Relaxed surfaces of Os6Sc8Sb2BaSr (P4mm)

Miller indices refer to the conventional cell with roughly a = 4.6 Å, c = 18.4 Å. A slab's termination, or an adsorbate's site, needn't be the most stable one. Unless it was free, the lattice is the bulk crystal's, which may come from another functional.

A (001) slab (1 Ba, 6 Os, 2 Sb, 8 Sc and 1 Sr atoms), relaxed in r2SCAN with the first 10 atoms held:
18
Lattice="4.5878 0 0 0 4.5878 0 0 0 31.4172" pbc="T T F"
Os 0 0 12.325
Os 2.294 2.294 12.38
Sc 2.294 0 14.011
Sc 0 2.294 14.011
Os 0 0 15.584
Os 2.294 2.294 15.595
Sc 2.294 0 17.171
Sc 0 2.294 17.171
Os 0 0 18.797
Os 2.294 2.294 18.847
Sr 0 0 7.947
Sb 2.294 2.294 8.718
Sc 2.294 0 10.903
Sc 0 2.294 10.903
Sc 2.294 0 20.28
Sc 0 2.294 20.28
Sb 0 0 22.39
Ba 2.294 2.294 23.523

A (212) slab (6 Ba, 36 Os, 12 Sb, 48 Sc and 6 Sr atoms), relaxed in r2SCAN with the first 42 atoms held:
108
Lattice="10.2587 0 0 2.0517 18.9687 0 0 0 27.8442" pbc="T T F"
Os 8.207 4.519 11.72
Sc 2.052 18.535 11.767
Sb 1.026 8.306 11.932
Sb 4.103 13.162 11.906
Sc 3.078 2.873 12.085
Os 7.181 16.899 12.129
Os 8.207 1.338 12.425
Sc 6.155 6.128 12.414
Sc 2.052 15.496 12.44
Os 1.026 4.687 12.733
Sr 4.103 9.283 12.766
Sc 5.129 18.757 12.768
Sc 6.155 3.095 13.086
Ba 7.181 12.339 13.139
Os 10.259 17.169 13.12
Os 1.026 1.549 13.429
Sc 9.233 6.35 13.416
Sc 5.129 15.718 13.441
Os 4.103 4.963 13.723
Sc 6.155 0.01 13.77
Sb 7.181 8.75 13.935
Sb 10.259 13.606 13.909
Sc 9.233 3.317 14.088
Os 3.078 17.343 14.132
Os 4.103 1.782 14.428
Sc 2.052 6.572 14.417
Sc 8.207 15.94 14.443
Os 7.181 5.131 14.736
Sc 9.233 0.232 14.771
Sr 10.259 9.727 14.769
Sc 2.052 3.539 15.089
Ba 3.078 12.783 15.143
Os 6.155 17.613 15.123
Os 7.181 1.993 15.432
Sc 5.129 6.794 15.419
Sc 11.285 16.162 15.445
Os 10.259 5.407 15.726
Sc 2.052 0.454 15.773
Sb 3.078 9.194 15.938
Sb 6.155 14.05 15.913
Sc 5.129 3.76 16.091
Os 9.233 17.786 16.135
Ba 5.823 13.322 7.289
Sb 2.239 12.426 7.862
Sc 0.917 2.095 8.201
Sc 10.223 14.594 8.421
Os 10.045 17.672 8.361
Sc 3.711 5.204 8.465
Os 5.623 16.005 8.496
Sr 2.467 9.125 8.782
Sc 3.093 17.831 8.8
Os 9.274 3.71 9.001
Os 8.152 16.287 8.996
Sc 4.05 2.23 9.207
Os 9.254 0.571 9.363
Sc 7.256 5.312 9.356
Sc 3.157 14.739 9.457
Os 2.04 3.979 9.773
Sb 5.165 7.491 9.794
Sb 8.218 12.673 9.821
Sc 6.166 18.086 9.878
Os 11.267 16.485 10.039
Sc 7.221 2.367 10.131
Os 2.022 0.886 10.308
Sc 10.311 5.699 10.375
Os 5.108 4.278 10.609
Sc 6.182 14.882 10.599
Sr 8.088 8.985 10.663
Sc 9.166 18.333 10.832
Ba 11.287 11.947 11.052
Os 4.07 16.706 11.073
Sc 10.248 2.648 11.174
Os 5.103 1.144 11.389
Sc 3.02 5.925 11.449
Sc 9.214 15.25 11.435
Sc 8.218 7.034 16.423
Sc 4.155 16.381 16.412
Os 10.285 2.192 16.466
Sc 5.14 0.686 16.684
Os 3.11 5.578 16.776
Sr 6.133 10.151 16.858
Sc 8.274 3.963 17.023
Sc 1.016 7.396 17.244
Ba 9.339 13.216 17.307
Os 2.072 18.034 17.253
Os 3.109 2.445 17.547
Sc 7.136 16.614 17.469
Sc 8.168 0.969 17.723
Os 6.164 5.809 17.813
Sc 1.021 4.221 17.98
Sb 9.192 9.62 17.983
Sb 2.045 14.895 18.102
Os 5.143 18.329 18.086
Sc 4.017 7.53 18.389
Os 6.136 2.758 18.495
Sc 10.178 17.008 18.506
Sc 1.079 1.123 18.649
Os 9.309 6.006 18.858
Os 8.158 18.609 18.867
Sc 4.096 4.454 19.055
Ba 4.91 13.313 19.25
Os 1.549 6.318 19.365
Sc 7.22 7.669 19.443
Sc 3.462 17.152 19.418
Os 7.406 4.633 19.489
Sc 4.208 1.233 19.662
Sb 4.928 9.856 19.958
Sr 1.449 9.126 20.252

A (213) slab (6 Ba, 36 Os, 12 Sb, 48 Sc and 6 Sr atoms), relaxed in r2SCAN with the first 44 atoms held:
108
Lattice="10.2587 0 0 -2.0517 19.5156 0 0 0 27.0508" pbc="T T F"
Os 7.181 2.907 11.326
Os 2.052 19.061 11.363
Sc 2.052 1.412 11.823
Sc 5.129 4.734 11.8
Sc 8.207 8.005 11.794
Sr 6.155 11.18 11.82
Sc 7.181 17.65 11.832
Ba -1.026 14.258 11.878
Os 0 3.242 12.296
Os 3.078 6.605 12.259
Os 5.129 19.337 12.352
Sb 2.052 15.597 12.514
Sc 5.129 1.735 12.797
Sc 8.207 5.057 12.774
Sc 1.026 8.329 12.768
Sc 0 17.974 12.805
Sb -1.026 10.769 13.037
Os 6.155 6.981 13.215
Os 0 0.192 13.31
Os 3.078 3.555 13.273
Sc 1.026 5.381 13.747
Sc 4.103 8.652 13.741
Sc 8.207 2.059 13.77
Sr 2.052 11.827 13.767
Ba 5.129 14.905 13.825
Sc 3.078 18.297 13.779
Os 6.155 3.889 14.243
Os 9.233 7.252 14.206
Os 3.078 0.469 14.299
Sb 8.207 16.244 14.461
Sc 1.026 2.383 14.744
Sc 4.103 5.704 14.721
Sc 7.181 8.976 14.715
Sc 6.155 18.621 14.752
Sb 5.129 11.416 14.984
Os 9.233 4.202 15.22
Os 2.052 7.628 15.162
Os 6.155 0.839 15.257
Sc 4.103 2.706 15.717
Sc 7.181 6.028 15.694
Sc 0 9.3 15.688
Sr 8.207 12.475 15.714
Sc -1.026 18.945 15.726
Ba 1.026 15.552 15.772
Ba 7.149 12.933 7.699
Sr 3.919 9.506 7.84
Sc 5.172 16.915 7.846
Sc 0.048 0.336 8.024
Sc 3.006 3.641 8.047
Sc 6.11 6.657 8.07
Os 1.07 5.319 8.642
Sb -0.204 14.275 8.564
Os 8.241 1.721 8.696
Os 3.152 18.025 8.821
Sc 9.31 7.005 8.924
Sb 7.165 9.43 8.907
Sc 3.089 0.463 9.004
Sc 6.183 3.676 8.972
Sc 8.106 16.669 9.044
Os 1.058 2.324 9.346
Os 4.161 5.675 9.347
Os 6.21 18.61 9.359
Ba 3.007 13.788 9.453
Sr -0.058 10.678 9.775
Sc 0.999 16.938 9.819
Sc 9.254 4.048 9.869
Sc 2.08 7.359 9.909
Sc 6.13 0.757 10.013
Os 4.086 2.616 10.282
Os 7.203 5.922 10.263
Os -1.023 18.694 10.319
Sb 6.12 14.785 10.44
Sc 5.13 7.699 10.832
Sc 2.05 4.428 10.905
Sc 4.185 17.211 10.893
Sc 9.274 1.114 10.959
Sb 3.053 10.172 10.964
Os -0.015 6.312 11.297
Os 9.243 1.14 16.288
Os 2.082 4.436 16.262
Os 5.144 7.868 16.25
Sc 7.267 2.956 16.389
Sc 0.061 6.289 16.552
Sc 3.003 9.701 16.56
Sb 4.173 16.895 16.586
Sc 2.076 19.303 16.783
Sb 1.006 12.078 16.888
Os 8.186 8.354 17.204
Os 2.004 1.482 17.261
Os 5.333 4.683 17.337
Sc 7.202 0.095 17.619
Sc -0.017 3.418 17.596
Sc 3.088 6.554 17.559
Sc 6.03 10.014 17.601
Sr 4.055 13.088 17.86
Ba 7.371 16.11 18.004
Os 5.392 2.227 18.052
Os 0.939 8.324 18.132
Os 7.949 4.863 18.231
Sb -0.056 18.172 18.411
Sc -0.97 10.324 18.533
Sc 6.07 6.97 18.638
Sc -0.042 0.665 18.728
Sc 3.057 3.394 18.651
Os 9.157 6.897 18.794
Os 3.403 8.788 18.751
Sb 7.124 12.516 18.816
Os 7.738 2.501 18.877

A (112) slab (4 Ba, 24 Os, 8 Sb, 32 Sc and 4 Sr atoms), relaxed in r2SCAN with the first 28 atoms held:
72
Lattice="6.4882 0 0 0 19.6231 0 0 0 27.1412" pbc="T T F"
Sb 0 4.326 11.247
Ba 3.244 5.336 11.601
Sc 1.622 11.447 12.023
Sc 4.866 11.447 12.023
Os 0 16.41 12.043
Os 3.244 16.399 12.039
Sc 1.622 1.748 12.062
Sc 4.866 1.748 12.062
Sr 0 8.075 12.56
Sb 3.244 8.806 12.816
Sc 1.622 14.379 13.05
Sc 4.866 14.379 13.05
Os 3.244 19.432 13.102
Os 0 19.479 13.118
Os 0 12.251 14.023
Os 3.244 12.303 14.042
Sc 1.622 17.361 14.095
Sc 4.866 17.361 14.095
Sb 3.244 3.253 14.308
Ba 0 4.263 14.662
Sc 1.622 0.675 15.124
Sc 4.866 0.675 15.124
Sc 1.622 10.375 15.084
Sc 4.866 10.375 15.084
Os 0 15.327 15.101
Os 3.244 15.337 15.104
Sr 3.244 7.002 15.622
Sb 0 7.733 15.878
Os 0 14.881 8.109
Sc 1.618 19.176 8.101
Sc 4.87 19.176 8.101
Sb 3.244 5.255 8.156
Os 3.244 14.676 8.15
Ba 0 6.389 8.272
Sc 1.609 12.718 8.861
Sc 4.88 12.718 8.861
Os 0 17.192 8.958
Os 3.244 17.286 9.017
Sc 1.653 2.717 9.081
Sc 4.835 2.717 9.081
Sr 3.244 9.08 9.474
Sb 0 9.953 9.551
Os 0 0.791 9.919
Os 3.244 0.835 9.968
Sc 1.642 15.406 10.155
Sc 4.846 15.406 10.155
Os 3.244 13.301 10.942
Os 0 13.353 10.964
Sc 1.616 18.41 11.086
Sc 4.872 18.41 11.086
Sc 1.616 13.328 16.057
Sc 4.872 13.328 16.057
Os 0 18.383 16.183
Os 3.244 18.427 16.204
Sc 1.64 16.33 16.984
Sc 4.848 16.33 16.984
Os 0 11.332 17.232
Os 3.244 11.282 17.18
Sb 0 2.066 17.615
Ba 3.244 3.183 17.874
Sc 1.647 9.422 18.072
Sc 4.841 9.422 18.072
Os 3.244 14.461 18.129
Os 0 14.545 18.183
Sc 1.608 19.005 18.28
Sc 4.881 19.005 18.28
Sr 0 5.894 18.697
Sb 3.244 6.795 18.917
Os 0 16.845 19.042
Os 3.244 17.014 19.006
Sc 1.619 12.579 19.057
Sc 4.869 12.579 19.057

A (213) slab (6 Ba, 36 Os, 12 Sb, 48 Sc and 6 Sr atoms), relaxed in r2SCAN with the first 48 atoms held:
108
Lattice="10.2587 0 0 -2.0517 19.5156 0 0 0 29.4666" pbc="T T F"
Os 6.155 6.981 12.242
Os 0 0.192 12.336
Os 3.078 3.555 12.3
Sc 8.207 2.059 12.797
Sc 1.026 5.381 12.774
Sc 4.103 8.652 12.768
Sr 2.052 11.827 12.793
Sc 3.078 18.297 12.805
Ba 5.129 14.905 12.851
Os 9.233 7.252 13.233
Os 3.078 0.469 13.325
Os 6.155 3.889 13.27
Sb 8.207 16.244 13.487
Sc 4.103 5.704 13.747
Sc 7.181 8.976 13.741
Sc 1.026 2.383 13.77
Sc 6.155 18.621 13.779
Sb 5.129 11.416 14.011
Os 9.233 4.202 14.247
Os 2.052 7.628 14.189
Os 6.155 0.839 14.283
Sc 4.103 2.706 14.744
Sc 7.181 6.028 14.721
Sc 0 9.3 14.715
Sr 8.207 12.475 14.74
Ba 1.026 15.552 14.798
Sc -1.026 18.945 14.752
Os 2.052 4.536 15.217
Os 5.129 7.899 15.18
Os 9.233 1.116 15.272
Sb 4.103 16.891 15.434
Sc 7.181 3.03 15.717
Sc 0 6.351 15.694
Sc 3.078 9.623 15.688
Sc 2.052 19.268 15.726
Sb 1.026 12.064 15.958
Os 8.207 8.275 16.136
Os 2.052 1.486 16.23
Os 5.129 4.849 16.194
Sc 7.181 0.076 16.699
Sc 0 3.353 16.691
Sc 3.078 6.675 16.668
Sc 6.155 9.947 16.662
Sr 4.103 13.122 16.687
Ba 7.181 16.199 16.745
Os 1.026 8.546 17.127
Os 5.129 1.763 17.219
Os 8.207 5.183 17.164
Sc 8.529 6.984 8.017
Sb 7.214 9.495 8.157
Os 4.803 4.843 8.561
Sc 2.016 7.057 8.789
Sr -0.014 10.21 8.859
Sc 9.288 4.058 8.98
Os 4.856 2.553 9.443
Os 7.044 5.538 9.457
Sc 5.326 7.576 9.649
Sc 2.214 4.309 9.909
Sc 9.164 1.157 9.998
Sb 3.062 9.555 10.047
Os -0.036 6.274 10.139
Os 4.867 0.189 10.165
Os 7.127 2.922 10.289
Sr 6.054 11.068 10.69
Ba -0.983 14.314 10.751
Sc 2.187 1.395 10.896
Sc 8.183 8.025 10.853
Sc 6.966 17.784 11.045
Sc 5.08 4.779 11.082
Os 0.057 3.192 11.23
Os 3.064 6.642 11.163
Os 7.072 0.037 11.336
Sb 1.983 15.502 11.574
Sc 0.965 8.3 11.789
Sc 8.274 5.049 11.876
Sc 0.026 17.95 11.922
Sc 5.121 1.838 12.046
Sb -1.034 10.802 11.972
Sc 6.158 6.903 17.413
Sb 0.022 17.536 17.523
Sc 3.013 3.689 17.587
Sc -1.063 10.285 17.569
Sc 0.073 0.433 17.691
Sb 7.254 12.746 17.829
Os 4.206 8.727 18.119
Os 0.968 5.552 18.232
Os 8.229 2.104 18.3
Sc 6.206 3.965 18.382
Sc 2.222 10.498 18.416
Sc 3.117 0.712 18.641
Sc 9.099 7.342 18.57
Sr -0.021 13.852 18.553
Ba 3.23 16.905 18.962
Os 4.155 5.83 19.171
Os 1.074 2.501 19.312
Os 6.443 8.568 19.269
Sb 6.183 18.751 19.427
Sc 2.126 7.603 19.458
Sc 9.064 4.431 19.557
Sc 5.979 1.191 19.815
Os 4.234 3.237 20.01
Os 6.427 6.208 20.014
Sc 1.986 4.715 20.483
Sc 9.333 1.674 20.668
Ba -1.02 17.782 20.831
Os 6.462 3.935 20.914
Sb 2.064 18.873 21.362
Sc 2.731 1.814 21.457

A (212) slab (6 Ba, 36 Os, 12 Sb, 48 Sc and 6 Sr atoms), relaxed in r2SCAN with the first 41 atoms held:
108
Lattice="10.2587 0 0 2.0517 18.9687 0 0 0 27.5338" pbc="T T F"
Sc 9.233 3.317 11.577
Os 3.078 17.343 11.621
Os 4.103 1.782 11.917
Sc 2.052 6.572 11.906
Sc 8.207 15.94 11.932
Os 7.181 5.131 12.226
Sc 9.233 0.232 12.26
Sr 10.259 9.727 12.258
Sc 2.052 3.539 12.578
Ba 3.078 12.783 12.632
Os 6.155 17.613 12.612
Os 7.181 1.993 12.921
Sc 5.129 6.794 12.908
Sc 11.285 16.162 12.934
Os 10.259 5.407 13.215
Sc 2.052 0.454 13.262
Sb 3.078 9.194 13.427
Sb 6.155 14.05 13.402
Sc 5.129 3.76 13.58
Os 9.233 17.786 13.624
Os 10.259 2.225 13.92
Sc 8.207 7.016 13.909
Sc 4.103 16.384 13.935
Os 3.078 5.575 14.229
Sc 5.129 0.676 14.263
Sr 6.155 10.171 14.261
Sc 8.207 3.982 14.582
Ba 9.233 13.227 14.635
Os 2.052 18.057 14.615
Os 3.078 2.436 14.924
Sc 1.026 7.238 14.911
Sc 7.181 16.606 14.937
Os 6.155 5.851 15.218
Sc 8.207 0.898 15.265
Sb 9.233 9.637 15.43
Sb 2.052 14.493 15.405
Sc 1.026 4.204 15.583
Os 5.129 18.23 15.628
Os 6.155 2.669 15.923
Sc 4.103 7.459 15.913
Sc 10.259 16.828 15.938
Sc 5.677 15.219 7.955
Sc 10.032 5.657 8.093
Sr 8.04 8.76 8.143
Os 6.485 18.608 8.158
Ba 11.284 11.804 8.307
Sc 9.162 18.298 8.272
Os 5.721 4.019 8.402
Sc 10.074 2.63 8.632
Os 4.404 17.06 8.705
Os 5.528 1.618 8.825
Sc 3.116 5.824 8.903
Sc 9.195 15.224 9.078
Os 8.048 4.36 9.239
Sb 0.994 8.245 9.196
Sb 4.018 12.997 9.283
Sc 2.049 18.552 9.367
Sc 3.085 2.81 9.571
Os 7.177 16.742 9.617
Os 8.056 1.385 9.812
Sc 2.23 15.547 9.808
Sc 6.18 6.19 9.982
Os 1.011 4.642 10.09
Sr 4.036 9.383 10.188
Ba 7.144 12.399 10.419
Sc 5.135 18.819 10.411
Os 10.261 17.147 10.495
Os 0.978 1.582 10.85
Sc 6.134 3.186 10.844
Sc 9.225 6.353 10.936
Sc 5.101 15.668 10.986
Os 4.066 4.956 11.15
Sc 6.158 0.018 11.261
Sb 7.157 8.807 11.331
Sb 10.3 13.492 11.263
Sc 1.03 1.133 16.231
Os 9.245 6.025 16.255
Sr 2.014 10.645 16.349
Sc 4.082 4.453 16.535
Os 8.233 18.51 16.675
Sc 7.132 7.826 16.779
Ba 5.244 13.62 16.805
Sc 3.064 17.061 16.869
Sc 4.093 1.339 16.988
Os 9.255 2.861 17.002
Os 2.063 6.296 17.322
Sb 5.117 10.119 17.425
Sc 7.157 4.649 17.513
Sb 8.241 15.204 17.635
Os 11.266 18.739 17.647
Sc 10.243 7.941 17.933
Os 2.095 3.079 17.983
Sc 6.166 17.368 17.992
Sc 7.137 1.658 18.205
Os 5.193 6.372 18.288
Sc 10.258 4.864 18.483
Os 2.177 0.002 18.604
Os 4.914 3.122 18.753
Sc 3.207 8.186 18.815
Os 7.757 6.781 18.87
Ba 11.192 13.952 18.924
Sc 9.266 17.731 18.992
Sc 10.426 1.684 19.18
Os 4.482 0.735 19.36
Sb 11.116 10.38 19.418
Sc 3.204 5.006 19.5
Sr 7.747 9.759 19.575
Sb 2.233 17.519 19.712

A (211) slab (6 Ba, 36 Os, 12 Sb, 48 Sc and 6 Sr atoms), relaxed in r2SCAN with the first 40 atoms held:
108
Lattice="10.2587 0 0 -4.1035 18.6328 0 0 0 28.0486" pbc="T T F"
Os 4.103 16.123 11.828
Sc 6.155 5.448 11.979
Sc -1.026 14.646 11.992
Os 1.026 3.981 12.141
Sb 4.103 12.495 12.23
Sc 6.155 2.36 12.321
Os 1.026 0.786 12.495
Sr 4.103 8.547 12.667
Sc 2.052 17.852 12.669
Os -3.078 16.187 12.853
Sc -1.026 5.561 12.998
Sc 2.052 14.759 13.011
Os 4.103 4.149 13.155
Sc 9.233 2.473 13.34
Ba 7.181 11.545 13.367
Os 4.103 0.91 13.513
Sc 5.129 17.965 13.688
Sb 7.181 7.891 13.772
Os 0 16.349 13.867
Sc 2.052 5.674 14.018
Sc 5.129 14.872 14.031
Os 7.181 4.207 14.18
Sb 0 12.721 14.269
Sc 2.052 2.586 14.36
Os 7.181 1.012 14.534
Sr 0 8.773 14.707
Sc -2.052 18.078 14.708
Os 3.078 16.413 14.892
Sc 5.129 5.787 15.037
Sc -2.052 14.985 15.051
Os 0 4.375 15.194
Sc 5.129 2.699 15.38
Ba 3.078 11.771 15.407
Os 0 1.136 15.553
Sc 1.026 18.191 15.727
Sb 3.078 8.117 15.811
Os 6.155 16.575 15.906
Sc 8.207 5.899 16.057
Sc 1.026 15.098 16.07
Os 3.078 4.433 16.22
Os -0.19 2.77 8.07
Sc 3.766 4.961 8.131
Sb 1.959 12.112 8.171
Os 10.072 0.318 8.426
Sc 4.034 1.829 8.352
Sr 1.978 8.59 8.527
Os 5.942 16.478 8.642
Sc 0.006 17.371 8.693
Ba 5.155 11.287 8.863
Sc 7.029 5.095 8.969
Sc -0.327 14.188 9.03
Os 1.953 3.384 9.125
Sc 7.313 1.98 9.266
Os 2.02 0.395 9.426
Sb 5.032 7.532 9.426
Os -2.134 16.177 9.743
Sc 3.216 17.493 9.654
Sc 0.047 5.136 9.882
Sc 2.928 14.354 9.901
Os 5.105 3.707 9.984
Sb -2.128 12.142 10.205
Os 5.197 0.519 10.34
Sc -0.037 2.104 10.509
Sr 8.105 8.435 10.56
Os 1.02 15.91 10.701
Sc 6.242 14.575 10.901
Sc 6.123 17.691 10.868
Os 8.167 3.926 11.036
Sc 3.058 5.337 11.001
Ba 0.997 11.326 11.301
Sc 3.125 2.216 11.366
Os 8.141 0.686 11.475
Sb 0.979 7.674 11.591
Sc -0.967 17.748 11.706
Sc 8.148 2.802 16.34
Sb 6.186 12.88 16.53
Os 3.143 1.234 16.57
Sc 4.056 18.336 16.68
Sr 6.202 9.049 16.784
Sc 4.121 15.207 17.044
Os -0.984 16.635 17.009
Sc 1.058 2.859 17.183
Sc 0.931 5.962 17.163
Os 6.161 4.643 17.344
Sc -3.04 18.453 17.541
Ba -0.933 12.001 17.588
Os 6.087 1.402 17.706
Sb -0.931 8.421 17.807
Sc 4.231 6.171 18.15
Sc -3.128 15.429 18.146
Os 2.075 16.855 18.059
Os -0.953 4.371 18.311
Sc 3.961 3.051 18.391
Os 9.262 1.524 18.621
Sb 2.153 13.07 18.707
Sc -0.133 18.578 18.781
Sr 2.114 9.223 18.902
Os 5.23 17.174 18.928
Sc 7.515 6.342 19.008
Sc 0.148 15.475 19.079
Sc 7.167 3.176 19.356
Os 1.234 4.079 19.408
Os 1.203 1.604 19.63
Sc 7.253 0.099 19.697
Sb 5.157 8.446 19.819
Ba 5.229 11.949 19.771
Sc 3.391 15.619 19.921
Os -2.888 17.783 19.981

A (101) slab (3 Ba, 18 Os, 6 Sb, 24 Sc and 3 Sr atoms), relaxed in r2SCAN with the first 26 atoms held:
54
Lattice="4.5878 0 0 0 19.0793 0 0 0 30.2449" pbc="T T F"
Sc 2.294 18.407 12.17
Sb 2.294 9.608 12.353
Os 0 0.907 12.561
Sc 2.294 2.349 12.918
Sc 0 11.773 12.89
Os 2.294 13.206 13.244
Sb 0 4.449 13.438
Sc 0 14.789 13.637
Os 2.294 16.326 14.017
Sr 0 8.305 14.394
Sc 0 17.856 14.396
Os 2.294 0.403 14.799
Sc 0 1.798 15.145
Sc 2.294 11.222 15.116
Os 0 12.6 15.458
Ba 2.294 4.937 15.922
Sc 2.294 14.237 15.863
Os 0 15.764 16.241
Sc 2.294 17.304 16.623
Sb 2.294 8.505 16.806
Os 0 18.883 17.014
Sc 0 10.67 17.343
Sc 2.294 1.246 17.371
Os 2.294 12.102 17.698
Sb 0 3.346 17.892
Sc 0 13.686 18.09
Sb 2.294 11.42 7.857
Sc 0 13.063 8.374
Os 2.294 14.508 8.954
Sc 0 15.938 9.321
Os 2.294 17.298 9.628
Sr 0 9.731 9.677
Sc 0 18.894 9.978
Os 2.294 1.387 10.431
Sc 0 2.775 10.698
Sc 2.294 12.351 10.661
Os 0 13.717 11.024
Ba 2.294 5.94 11.231
Sc 2.294 15.33 11.492
Os 0 16.88 11.826
Os 2.294 15.209 18.429
Sc 0 16.758 18.768
Sr 0 7.224 18.964
Os 2.294 18.361 19.231
Sc 0 0.665 19.61
Sc 2.294 10.208 19.569
Os 0 11.612 19.82
Sc 2.294 13.179 20.271
Os 0 14.774 20.63
Ba 2.294 3.515 20.732
Sc 2.294 16.138 20.934
Os 0 17.573 21.309
Sc 2.294 19.009 21.87
Sb 0 1.505 22.456

A (100) slab (3 Ba, 18 Os, 6 Sb, 24 Sc and 3 Sr atoms), relaxed in r2SCAN with the first 18 atoms held:
54
Lattice="4.5878 0 0 0 18.5195 0 0 0 27.2695" pbc="T T F"
Os 2.294 0.005 12.488
Sc 0 1.581 12.488
Os 2.294 3.257 12.488
Sc 0 4.693 12.488
Ba 2.294 7.927 12.488
Sb 2.294 11.603 12.488
Sc 0 13.834 12.488
Os 2.294 15.31 12.488
Sc 0 16.941 12.488
Sc 2.294 1.581 14.782
Os 0 3.207 14.782
Sc 2.294 4.693 14.782
Sb 0 6.857 14.782
Sr 0 10.829 14.782
Sc 2.294 13.834 14.782
Os 0 15.254 14.782
Sc 2.294 16.941 14.782
Os 0 18.513 14.782
Ba 2.294 8.173 7.615
Sb 2.294 11.862 7.834
Sc 0 13.863 7.841
Sc 0 1.482 7.981
Os 2.294 3.101 8.032
Sc 0 4.553 7.992
Os 2.294 15.501 8.011
Sc 0 16.949 8.017
Os 2.294 18.385 8.023
Sb 0 7.108 9.893
Sr 0 10.889 10.077
Sc 2.294 1.564 10.243
Os 0 3.193 10.221
Sc 2.294 4.723 10.157
Sc 2.294 13.795 10.171
Os 0 15.214 10.194
Os 0 18.5 10.236
Sc 2.294 16.91 10.275
Os 2.294 0.005 17.031
Sc 0 1.595 16.997
Os 2.294 15.323 17.048
Sc 0 16.947 17.028
Os 2.294 3.273 17.069
Sc 0 4.703 17.113
Sc 0 13.817 17.105
Sb 2.294 11.524 17.226
Ba 2.294 7.784 17.324
Sc 2.294 1.539 19.246
Os 0 15.39 19.244
Os 0 0.103 19.25
Os 0 2.996 19.268
Sc 2.294 13.96 19.327
Sc 2.294 17.013 19.282
Sc 2.294 4.604 19.455
Sb 0 6.456 19.549
Sr 0 10.865 19.555
